Relaxed structures from a DFT study of interstitial H at the antiphase boundary on (110) in SiC (F-43m)

They can include metastable forms and reference structures, such as a clean host or a free molecule. Learned potentials proposed many of the starting structures, and made any amorphous part.

A guest at one site (C176HSi176, charge +1), relaxed in r2SCAN:
353
Lattice="6.1609 -8.7129 0 6.1609 8.7129 0 0 0 34.0665" pbc="T T T"
C 6.167 -5.257 0.645
Si 4.617 -1.956 0.647
Si 7.713 -1.954 0.643
Si 4.61 -6.341 0.666
Si 7.72 -6.34 0.654
Si 1.542 -1.977 0.666
Si 10.789 -1.976 0.665
C 3.078 -0.879 0.677
C 6.164 -0.881 0.673
C 9.249 -0.882 0.674
Si 4.627 2.38 0.664
Si 7.701 2.379 0.665
C 3.086 3.472 0.673
C 6.165 3.472 0.677
C 9.244 3.469 0.675
C 6.166 7.829 0.679
Si 6.203 -4.059 2.02
Si 6.161 -8.515 2.223
Si 3.077 -4.162 2.213
Si 9.262 -4.153 2.211
C 4.631 -3.061 2.192
C 7.722 -3.053 2.195
Si 3.083 0.208 2.222
Si 6.161 0.208 2.219
Si 9.234 0.197 2.222
C 1.533 1.306 2.205
C 4.62 1.296 2.205
C 7.701 1.293 2.206
C 10.78 1.286 2.209
Si 6.166 4.559 2.22
C 7.709 5.648 2.206
C 4.628 5.652 2.204
H 5.501 -4.402 3.556
Si 7.726 -6.323 3.726
Si 1.541 -1.98 3.743
Si 4.627 -1.965 3.748
Si 10.783 -1.979 3.743
Si 4.622 2.382 3.74
Si 7.692 2.377 3.743
Si 4.566 -6.399 3.768
Si 7.695 -1.974 3.75
C 3.08 -0.889 3.775
C 6.161 -0.886 3.776
C 9.237 -0.896 3.779
C 3.077 3.482 3.771
C 6.159 3.471 3.776
C 9.242 3.464 3.778
C 6.162 7.823 3.777
C 6.11 -5.276 3.87
C 1.522 1.312 5.243
Si 6.157 -8.514 5.336
Si 3.076 -4.153 5.342
Si 9.247 -4.147 5.34
C 4.627 -3.073 5.261
C 7.699 -3.072 5.263
Si 3.074 0.215 5.329
Si 6.156 0.211 5.336
Si 9.225 0.19 5.346
C 4.614 1.294 5.253
C 7.697 1.288 5.257
C 10.767 1.263 5.279
Si 6.161 4.563 5.335
C 4.621 5.646 5.256
C 7.703 5.645 5.256
Si 6.173 -4.136 5.454
Si 4.61 -6.351 6.802
Si 7.706 -6.347 6.795
Si 1.538 -1.989 6.788
Si 4.613 -1.979 6.792
Si 7.695 -1.986 6.799
Si 10.781 -1.989 6.789
Si 4.621 2.37 6.788
Si 7.697 2.368 6.789
C 3.072 -0.884 6.909
C 6.156 -0.889 6.912
C 9.235 -0.901 6.921
C 3.08 3.465 6.913
C 6.16 3.465 6.912
C 9.239 3.463 6.915
C 6.161 7.82 6.913
C 6.16 -5.258 6.961
C 6.155 -4.563 8.429
C 3.079 -0.205 8.4
C 6.158 -0.204 8.4
C 9.238 -0.208 8.404
C 3.077 4.153 8.399
C 6.159 4.151 8.399
C 9.239 4.151 8.401
C 6.159 8.507 8.399
Si 4.615 -3.467 8.544
Si 7.697 -3.47 8.547
Si 1.54 0.883 8.539
Si 4.619 0.889 8.536
Si 7.699 0.888 8.537
Si 10.778 0.882 8.544
Si 4.62 5.244 8.536
Si 7.699 5.244 8.536
Si 6.157 -5.665 10.001
Si 3.078 -1.305 9.987
Si 6.158 -1.304 9.988
Si 9.239 -1.306 9.99
Si 3.079 3.051 9.987
Si 6.159 3.052 9.986
Si 9.239 3.05 9.988
Si 6.159 7.407 9.987
C 4.618 -2.385 10.058
C 7.699 -2.385 10.059
C 1.538 1.969 10.055
C 4.618 1.97 10.054
C 7.699 1.969 10.055
C 10.778 1.967 10.059
C 4.619 6.326 10.055
C 7.699 6.326 10.054
C 6.159 -4.565 11.54
C 3.079 -0.208 11.532
C 6.159 -0.208 11.533
C 9.239 -0.209 11.534
C 3.078 4.148 11.532
C 6.159 4.148 11.532
C 9.24 4.148 11.533
C 6.159 8.504 11.532
Si 4.618 -3.478 11.576
Si 7.699 -3.478 11.577
Si 1.539 0.877 11.574
Si 4.619 0.879 11.573
Si 7.699 0.878 11.574
Si 10.779 0.876 11.577
Si 4.619 5.234 11.573
Si 7.699 5.235 11.573
Si 6.159 -5.658 13.094
C 4.619 -2.388 13.102
C 7.699 -2.389 13.103
Si 3.079 -1.301 13.089
Si 6.159 -1.301 13.09
Si 9.24 -1.302 13.091
C 1.539 1.967 13.101
C 4.619 1.968 13.101
C 7.7 1.968 13.101
C 10.78 1.967 13.103
Si 3.079 3.055 13.089
Si 6.159 3.055 13.089
Si 9.24 3.055 13.09
C 4.619 6.324 13.101
C 7.7 6.324 13.101
Si 6.159 7.411 13.089
C 6.16 -4.566 14.631
Si 4.619 -3.477 14.639
Si 7.7 -3.477 14.64
C 3.079 -0.21 14.628
C 6.16 -0.209 14.628
C 9.24 -0.21 14.629
Si 1.539 0.879 14.639
Si 4.619 0.879 14.638
Si 7.7 0.879 14.639
Si 10.78 0.879 14.64
C 3.079 4.147 14.628
C 6.16 4.147 14.628
C 9.24 4.147 14.628
Si 4.62 5.235 14.638
Si 7.7 5.236 14.638
C 6.16 8.503 14.628
Si 6.16 -5.657 16.176
C 4.62 -2.388 16.172
C 7.7 -2.388 16.172
Si 3.08 -1.3 16.174
Si 6.16 -1.3 16.174
Si 9.241 -1.3 16.175
C 1.539 1.968 16.172
C 4.62 1.968 16.171
C 7.7 1.968 16.171
C 10.781 1.968 16.172
Si 3.08 3.056 16.174
Si 6.16 3.056 16.174
Si 9.241 3.056 16.174
C 4.62 6.324 16.171
C 7.7 6.325 16.171
Si 6.16 7.412 16.174
C 6.16 -4.566 17.716
Si 4.62 -3.477 17.71
Si 7.701 -3.477 17.71
C 3.08 -0.209 17.715
C 6.16 -0.209 17.715
C 9.241 -0.209 17.715
Si 1.54 0.88 17.71
Si 4.62 0.88 17.709
Si 7.701 0.88 17.71
Si 10.781 0.88 17.71
C 3.08 4.147 17.715
C 6.161 4.147 17.715
C 9.241 4.147 17.715
Si 4.62 5.236 17.71
Si 7.701 5.236 17.71
C 6.16 8.504 17.715
C 4.621 -2.388 19.242
C 7.701 -2.388 19.242
C 1.54 1.969 19.242
C 4.621 1.969 19.241
C 7.701 1.969 19.242
C 10.782 1.969 19.242
C 4.621 6.325 19.242
C 7.701 6.325 19.241
Si 6.161 -5.657 19.259
Si 3.08 -1.301 19.259
Si 6.161 -1.301 19.259
Si 9.241 -1.301 19.259
Si 3.08 3.056 19.259
Si 6.161 3.056 19.259
Si 9.241 3.056 19.259
Si 6.161 7.412 19.259
C 6.161 -4.563 20.81
Si 4.621 -3.477 20.774
Si 7.701 -3.477 20.774
C 3.081 -0.207 20.81
C 6.161 -0.207 20.81
C 9.242 -0.207 20.81
Si 1.541 0.879 20.774
Si 4.621 0.88 20.773
Si 7.702 0.88 20.774
Si 10.782 0.879 20.774
C 3.081 4.15 20.81
C 6.161 4.15 20.81
C 9.242 4.15 20.81
Si 4.621 5.236 20.774
Si 7.702 5.236 20.774
C 6.161 8.506 20.81
C 4.621 -2.384 22.287
C 7.702 -2.384 22.287
C 1.541 1.972 22.287
C 4.621 1.972 22.287
C 7.702 1.972 22.287
C 10.782 1.972 22.287
C 4.621 6.328 22.287
C 7.702 6.328 22.287
Si 6.162 -5.66 22.36
Si 3.081 -1.303 22.36
Si 6.162 -1.303 22.36
Si 9.242 -1.303 22.36
Si 3.081 3.053 22.36
Si 6.162 3.053 22.36
Si 9.242 3.053 22.36
Si 6.162 7.409 22.36
Si 4.622 -3.466 23.808
Si 7.702 -3.466 23.808
Si 1.541 0.89 23.808
Si 4.622 0.89 23.808
Si 7.702 0.89 23.808
Si 10.783 0.89 23.808
Si 4.622 5.247 23.808
Si 7.702 5.247 23.808
C 6.162 -4.559 23.94
C 3.082 -0.203 23.941
C 6.162 -0.202 23.94
C 9.243 -0.203 23.941
C 3.082 4.154 23.941
C 6.162 4.154 23.941
C 9.243 4.154 23.941
C 6.162 8.51 23.941
C 6.163 -5.246 25.425
C 3.082 -0.89 25.426
C 6.163 -0.889 25.426
C 9.243 -0.889 25.426
C 3.082 3.467 25.426
C 6.163 3.467 25.426
C 9.243 3.467 25.426
C 6.163 7.823 25.427
Si 4.622 -6.34 25.553
Si 7.703 -6.34 25.552
Si 1.542 -1.983 25.553
Si 4.622 -1.983 25.552
Si 7.703 -1.983 25.552
Si 10.783 -1.983 25.553
Si 4.622 2.373 25.553
Si 7.703 2.373 25.553
Si 6.163 -8.502 27.002
Si 3.082 -4.146 27.001
Si 6.163 -4.145 26.999
Si 9.244 -4.145 27.001
Si 3.083 0.211 27.001
Si 6.163 0.211 27.001
Si 9.243 0.211 27.001
Si 6.163 4.567 27.002
C 4.623 -3.065 27.08
C 7.703 -3.065 27.079
C 1.542 1.291 27.08
C 4.623 1.292 27.08
C 7.703 1.292 27.08
C 10.784 1.291 27.081
C 4.623 5.648 27.081
C 7.703 5.648 27.081
Si 4.623 -6.329 28.588
Si 7.704 -6.329 28.587
C 6.163 -5.243 28.555
Si 1.543 -1.973 28.589
Si 4.623 -1.972 28.586
Si 7.704 -1.971 28.586
Si 10.784 -1.972 28.588
C 3.083 -0.886 28.557
C 6.163 -0.885 28.557
C 9.244 -0.886 28.557
Si 4.623 2.384 28.588
Si 7.703 2.384 28.588
C 3.083 3.471 28.557
C 6.163 3.471 28.558
C 9.244 3.471 28.558
C 6.163 7.827 28.558
Si 6.164 -8.506 30.104
Si 3.083 -4.149 30.103
Si 6.164 -4.148 30.095
Si 9.245 -4.149 30.102
C 4.623 -3.062 30.124
C 7.704 -3.061 30.124
Si 3.083 0.208 30.102
Si 6.164 0.209 30.102
Si 9.244 0.208 30.102
C 1.543 1.294 30.125
C 4.623 1.295 30.126
C 7.704 1.295 30.126
C 10.785 1.294 30.127
Si 6.164 4.564 30.104
C 4.624 5.651 30.127
C 7.704 5.651 30.127
Si 7.707 -6.331 31.65
C 6.164 -5.243 31.643
Si 4.623 -1.971 31.648
Si 7.705 -1.97 31.647
Si 4.622 -6.332 31.653
Si 1.543 -1.974 31.655
Si 10.786 -1.974 31.654
C 3.083 -0.884 31.653
C 6.164 -0.883 31.652
C 9.245 -0.883 31.653
Si 4.625 2.383 31.653
Si 7.704 2.383 31.654
C 3.084 3.473 31.652
C 6.164 3.473 31.654
C 9.245 3.472 31.653
C 6.164 7.829 31.655
Si 6.165 -8.51 33.193
Si 3.081 -4.152 33.189
Si 9.249 -4.15 33.187
Si 6.163 -4.143 33.157
C 4.622 -3.06 33.194
C 7.705 -3.06 33.193
Si 3.085 0.206 33.188
Si 6.164 0.21 33.187
Si 9.245 0.207 33.188
C 1.544 1.293 33.194
C 4.624 1.295 33.197
C 7.705 1.295 33.197
C 10.787 1.294 33.2
Si 6.165 4.561 33.193
C 4.625 5.652 33.198
C 7.705 5.651 33.2

A guest at one site (C176HSi176, charge +1), relaxed in r2SCAN:
353
Lattice="6.1609 -8.7129 0 6.1609 8.7129 0 0 0 34.0665" pbc="T T T"
Si 4.615 -6.335 0.656
Si 7.708 -6.335 0.656
C 6.161 -5.246 0.698
Si 1.542 -1.98 0.659
Si 4.624 -1.977 0.66
Si 7.699 -1.977 0.66
Si 10.781 -1.98 0.659
C 3.086 -0.895 0.67
C 6.161 -0.887 0.677
C 9.237 -0.895 0.67
Si 4.623 2.382 0.662
Si 7.7 2.382 0.662
C 3.081 3.471 0.676
C 6.161 3.472 0.676
C 9.242 3.471 0.676
C 6.161 7.821 0.669
Si 6.161 -8.524 2.205
Si 3.076 -4.15 2.212
Si 9.247 -4.15 2.212
Si 6.162 -4.12 2.208
C 4.621 -3.061 2.216
C 7.702 -3.061 2.215
Si 3.094 0.191 2.203
Si 6.161 0.21 2.213
Si 9.229 0.191 2.203
C 1.553 1.265 2.175
C 4.622 1.294 2.202
C 7.701 1.294 2.202
C 10.77 1.266 2.175
Si 6.161 4.563 2.214
C 4.621 5.652 2.203
C 7.702 5.652 2.203
Si 4.56 -6.39 3.689
Si 7.763 -6.391 3.688
C 6.161 -5.354 3.692
Si 1.541 -1.973 3.734
Si 4.62 -1.952 3.73
Si 7.703 -1.952 3.731
Si 10.782 -1.973 3.734
Si 4.629 2.383 3.734
Si 7.694 2.383 3.734
C 3.08 -0.881 3.774
C 6.161 -0.877 3.776
C 9.243 -0.881 3.774
C 3.081 3.47 3.769
C 6.161 3.475 3.773
C 9.242 3.47 3.769
C 6.161 7.828 3.771
H 6.163 -5.471 4.796
C 1.54 1.303 5.246
C 10.783 1.303 5.246
Si 6.161 -8.504 5.322
Si 3.072 -4.152 5.33
Si 9.251 -4.152 5.33
C 4.603 -3.034 5.259
C 7.72 -3.034 5.259
Si 3.084 0.216 5.328
Si 6.161 0.221 5.329
Si 9.239 0.216 5.328
C 4.621 1.299 5.254
C 7.702 1.299 5.254
Si 6.161 4.569 5.327
C 4.618 5.652 5.251
C 7.704 5.652 5.251
Si 6.161 -3.938 5.528
Si 4.612 -6.329 6.783
Si 7.711 -6.329 6.783
Si 1.537 -1.979 6.781
Si 4.607 -1.95 6.808
Si 7.716 -1.95 6.808
Si 10.786 -1.979 6.781
Si 4.625 2.38 6.783
Si 7.698 2.38 6.783
C 6.161 -5.214 6.935
C 3.071 -0.872 6.913
C 6.161 -0.875 6.913
C 9.252 -0.872 6.913
C 3.083 3.477 6.911
C 6.161 3.477 6.908
C 9.24 3.477 6.911
C 6.161 7.833 6.904
C 6.161 -4.54 8.422
C 3.077 -0.184 8.397
C 6.161 -0.188 8.4
C 9.246 -0.184 8.397
C 3.081 4.166 8.396
C 6.161 4.163 8.395
C 9.242 4.166 8.396
C 6.161 8.519 8.393
Si 4.615 -3.451 8.547
Si 7.707 -3.451 8.547
Si 1.534 0.902 8.533
Si 4.62 0.906 8.534
Si 7.702 0.906 8.534
Si 10.789 0.902 8.533
Si 4.624 5.258 8.532
Si 7.699 5.258 8.532
Si 6.161 -5.65 9.997
Si 3.077 -1.288 9.987
Si 6.161 -1.288 9.988
Si 9.246 -1.288 9.987
Si 3.082 3.065 9.985
Si 6.161 3.066 9.984
Si 9.241 3.065 9.985
Si 6.161 7.42 9.983
C 4.619 -2.368 10.057
C 7.704 -2.368 10.057
C 1.54 1.983 10.051
C 4.621 1.984 10.053
C 7.702 1.984 10.053
C 10.783 1.983 10.051
C 4.621 6.339 10.051
C 7.702 6.339 10.051
C 6.161 -4.549 11.534
C 3.08 -0.194 11.531
C 6.161 -0.193 11.531
C 9.243 -0.194 11.531
C 3.081 4.162 11.529
C 6.161 4.162 11.529
C 9.242 4.162 11.529
C 6.161 8.518 11.528
Si 4.62 -3.464 11.575
Si 7.703 -3.464 11.575
Si 1.54 0.891 11.572
Si 4.621 0.893 11.572
Si 7.702 0.893 11.572
Si 10.782 0.891 11.572
Si 4.622 5.248 11.571
Si 7.701 5.248 11.571
Si 6.161 -5.645 13.091
C 4.621 -2.376 13.1
C 7.702 -2.376 13.1
Si 3.08 -1.289 13.089
Si 6.161 -1.288 13.089
Si 9.242 -1.289 13.089
C 1.54 1.98 13.098
C 4.621 1.98 13.099
C 7.702 1.98 13.099
C 10.783 1.98 13.098
Si 3.081 3.067 13.088
Si 6.161 3.068 13.087
Si 9.242 3.067 13.088
C 4.621 6.336 13.098
C 7.702 6.336 13.098
Si 6.161 7.423 13.087
C 6.161 -4.554 14.628
Si 4.621 -3.466 14.638
Si 7.702 -3.466 14.638
C 3.081 -0.198 14.626
C 6.161 -0.198 14.627
C 9.242 -0.198 14.626
Si 1.541 0.891 14.637
Si 4.621 0.891 14.637
Si 7.702 0.891 14.637
Si 10.782 0.891 14.637
C 3.081 4.158 14.626
C 6.161 4.158 14.626
C 9.242 4.158 14.626
Si 4.621 5.247 14.637
Si 7.702 5.247 14.637
C 6.161 8.514 14.625
Si 6.161 -5.646 16.174
C 4.621 -2.378 16.17
C 7.702 -2.378 16.17
Si 3.081 -1.29 16.174
Si 6.161 -1.29 16.174
Si 9.242 -1.29 16.174
C 1.541 1.978 16.17
C 4.621 1.978 16.17
C 7.702 1.978 16.17
C 10.782 1.978 16.17
Si 3.081 3.066 16.173
Si 6.161 3.066 16.173
Si 9.242 3.066 16.173
C 4.621 6.335 16.169
C 7.702 6.335 16.169
Si 6.161 7.423 16.173
C 6.161 -4.557 17.714
Si 4.621 -3.468 17.71
Si 7.702 -3.468 17.71
C 3.081 -0.2 17.714
C 6.161 -0.2 17.714
C 9.242 -0.2 17.714
Si 1.541 0.889 17.709
Si 4.621 0.889 17.709
Si 7.702 0.889 17.709
Si 10.782 0.889 17.709
C 3.081 4.156 17.714
C 6.161 4.156 17.713
C 9.242 4.156 17.714
Si 4.621 5.245 17.709
Si 7.702 5.245 17.709
C 6.161 8.512 17.713
C 4.621 -2.38 19.241
C 7.702 -2.38 19.241
C 1.541 1.976 19.241
C 4.621 1.976 19.241
C 7.702 1.976 19.241
C 10.782 1.976 19.241
C 4.621 6.333 19.24
C 7.702 6.333 19.24
Si 6.161 -5.649 19.259
Si 3.081 -1.293 19.259
Si 6.161 -1.293 19.259
Si 9.242 -1.293 19.259
Si 3.081 3.063 19.259
Si 6.161 3.063 19.259
Si 9.242 3.063 19.259
Si 6.161 7.42 19.258
C 6.161 -4.557 20.81
Si 4.621 -3.471 20.774
Si 7.702 -3.471 20.774
C 3.081 -0.201 20.809
C 6.161 -0.201 20.809
C 9.242 -0.201 20.809
Si 1.541 0.886 20.774
Si 4.621 0.886 20.774
Si 7.702 0.886 20.774
Si 10.782 0.886 20.774
C 3.081 4.156 20.809
C 6.161 4.156 20.809
C 9.242 4.156 20.809
Si 4.621 5.242 20.774
Si 7.702 5.242 20.774
C 6.161 8.512 20.809
C 4.621 -2.379 22.287
C 7.702 -2.379 22.287
C 1.541 1.977 22.287
C 4.621 1.977 22.287
C 7.702 1.977 22.287
C 10.782 1.977 22.287
C 4.621 6.333 22.286
C 7.702 6.333 22.286
Si 6.161 -5.655 22.361
Si 3.081 -1.298 22.361
Si 6.161 -1.298 22.361
Si 9.242 -1.298 22.361
Si 3.081 3.058 22.36
Si 6.161 3.058 22.36
Si 9.242 3.058 22.36
Si 6.161 7.415 22.36
Si 4.621 -3.462 23.809
Si 7.702 -3.462 23.809
Si 1.541 0.894 23.809
Si 4.621 0.894 23.809
Si 7.702 0.894 23.809
Si 10.782 0.894 23.809
Si 4.621 5.251 23.809
Si 7.702 5.251 23.809
C 6.161 -4.555 23.941
C 3.081 -0.199 23.941
C 6.161 -0.199 23.941
C 9.242 -0.199 23.941
C 3.081 4.158 23.941
C 6.161 4.158 23.941
C 9.242 4.158 23.941
C 6.161 8.514 23.941
C 6.161 -5.244 25.427
C 3.081 -0.887 25.426
C 6.161 -0.887 25.427
C 9.242 -0.887 25.426
C 3.081 3.469 25.426
C 6.161 3.469 25.426
C 9.242 3.469 25.426
C 6.161 7.826 25.426
Si 4.621 -6.337 25.554
Si 7.702 -6.337 25.554
Si 1.541 -1.981 25.554
Si 4.621 -1.981 25.555
Si 7.702 -1.981 25.555
Si 10.782 -1.981 25.554
Si 4.621 2.376 25.554
Si 7.702 2.376 25.554
Si 6.161 -8.501 27.002
Si 3.081 -4.144 27.003
Si 6.161 -4.144 27.004
Si 9.242 -4.144 27.003
Si 3.081 0.212 27.003
Si 6.161 0.212 27.003
Si 9.242 0.212 27.003
Si 6.161 4.569 27.003
C 4.621 -3.063 27.081
C 7.702 -3.063 27.081
C 1.541 1.293 27.08
C 4.621 1.293 27.081
C 7.702 1.293 27.081
C 10.782 1.293 27.08
C 4.621 5.649 27.08
C 7.702 5.649 27.08
Si 4.621 -6.329 28.589
Si 7.702 -6.329 28.589
C 6.161 -5.242 28.56
Si 1.541 -1.972 28.589
Si 4.621 -1.972 28.59
Si 7.702 -1.972 28.59
Si 10.782 -1.972 28.589
C 3.081 -0.886 28.558
C 6.161 -0.886 28.559
C 9.242 -0.886 28.558
Si 4.621 2.384 28.59
Si 7.702 2.384 28.59
C 3.081 3.471 28.558
C 6.161 3.471 28.558
C 9.242 3.471 28.558
C 6.161 7.827 28.557
Si 6.161 -8.507 30.104
Si 3.081 -4.15 30.105
Si 6.161 -4.15 30.108
Si 9.242 -4.15 30.105
C 4.621 -3.063 30.128
C 7.702 -3.063 30.128
Si 3.081 0.206 30.104
Si 6.161 0.207 30.105
Si 9.242 0.206 30.104
C 1.541 1.294 30.126
C 4.621 1.294 30.127
C 7.702 1.294 30.127
C 10.782 1.294 30.126
Si 6.161 4.563 30.104
C 4.621 5.65 30.126
C 7.702 5.65 30.126
Si 4.62 -6.332 31.653
Si 7.703 -6.332 31.653
C 6.161 -5.244 31.659
Si 1.541 -1.975 31.654
Si 4.622 -1.975 31.656
Si 7.701 -1.975 31.656
Si 10.782 -1.975 31.654
C 3.081 -0.886 31.653
C 6.161 -0.886 31.655
C 9.241 -0.886 31.653
Si 4.622 2.382 31.655
Si 7.701 2.382 31.655
C 3.081 3.47 31.653
C 6.161 3.471 31.653
C 9.242 3.47 31.653
C 6.161 7.827 31.652
Si 6.161 -8.51 33.188
Si 3.08 -4.153 33.19
Si 6.162 -4.154 33.195
Si 9.243 -4.153 33.19
C 4.623 -3.067 33.2
C 7.7 -3.067 33.2
Si 3.083 0.203 33.189
Si 6.161 0.205 33.192
Si 9.24 0.203 33.189
C 1.541 1.292 33.195
C 4.621 1.293 33.198
C 7.702 1.293 33.198
C 10.782 1.292 33.195
Si 6.161 4.56 33.19
C 4.621 5.647 33.196
C 7.702 5.647 33.196
